Relaxed structures: Si0.03125Ge0.96875/Si on Si0.25Ge0.75(001)

Each layer is strained to the substrate's lattice, and an alloy is one quasirandom cell.

A superlattice of the two layers (Ge46Si50), relaxed in r2SCAN:
96
Lattice="7.9139 0 0 0 7.9139 0 0 0 32.95" pbc="T T T"
Si 0 0 0.686
Ge 3.957 0 0.685
Ge 0 3.957 0.687
Ge 3.957 3.957 0.685
Ge 1.95 0 2.087
Ge 5.964 0 2.087
Ge 1.978 3.957 2.114
Ge 5.936 3.957 2.114
Ge 1.974 1.972 3.527
Ge 5.94 1.972 3.527
Ge 1.974 5.942 3.527
Ge 5.94 5.942 3.527
Ge 3.957 1.974 4.95
Ge 3.957 5.94 4.95
Ge 0 1.978 4.956
Ge 0 5.936 4.956
Ge 0 0 6.38
Ge 3.957 0 6.38
Ge 0 3.957 6.379
Ge 3.957 3.957 6.38
Ge 1.978 0 7.803
Ge 5.936 0 7.803
Ge 1.974 3.957 7.809
Ge 5.94 3.957 7.809
Ge 1.973 1.974 9.233
Ge 5.941 1.974 9.233
Ge 1.973 5.939 9.233
Ge 5.941 5.939 9.233
Ge 3.957 1.978 10.648
Ge 3.957 5.936 10.648
Ge 0 1.951 10.672
Ge 0 5.963 10.672
Si 0 0 12.07
Ge 3.957 0 12.071
Ge 0 3.957 12.071
Ge 3.957 3.957 12.071
Ge 1.95 0 13.469
Ge 5.964 0 13.469
Ge 1.978 3.957 13.494
Ge 5.936 3.957 13.494
Ge 1.973 1.973 14.908
Ge 5.94 1.973 14.908
Ge 1.973 5.941 14.908
Ge 5.94 5.941 14.908
Ge 0 1.978 16.344
Ge 3.957 1.971 16.334
Ge 0 5.936 16.344
Ge 3.957 5.943 16.334
Si 0 0 17.713
Si 3.957 0 17.711
Si 0 3.957 17.711
Si 3.957 3.957 17.699
Si 1.979 0 19.029
Si 5.935 0 19.029
Si 1.981 3.957 19.025
Si 5.933 3.957 19.025
Si 1.979 1.979 20.352
Si 5.935 1.979 20.352
Si 1.979 5.935 20.352
Si 5.935 5.935 20.352
Si 0 1.979 21.677
Si 3.957 1.979 21.679
Si 0 5.935 21.677
Si 3.957 5.935 21.679
Si 0 0 23.003
Si 3.957 0 23.004
Si 0 3.957 23.004
Si 3.957 3.957 23.004
Si 1.979 0 24.329
Si 5.935 0 24.329
Si 1.978 3.957 24.329
Si 5.935 3.957 24.329
Si 1.979 1.979 25.655
Si 5.935 1.979 25.655
Si 1.979 5.935 25.655
Si 5.935 5.935 25.655
Si 0 1.979 26.98
Si 3.957 1.98 26.982
Si 0 5.935 26.98
Si 3.957 5.934 26.982
Si 0 0 28.304
Si 3.957 0 28.305
Si 0 3.957 28.306
Si 3.957 3.957 28.312
Si 1.978 0 29.629
Si 5.936 0 29.629
Si 1.975 3.957 29.636
Si 5.939 3.957 29.636
Si 1.974 1.975 30.959
Si 5.94 1.975 30.959
Si 1.974 5.939 30.959
Si 5.94 5.939 30.959
Si 0 1.955 32.29
Si 3.957 1.978 32.268
Si 3.957 5.936 32.268
Si 0 5.959 32.29
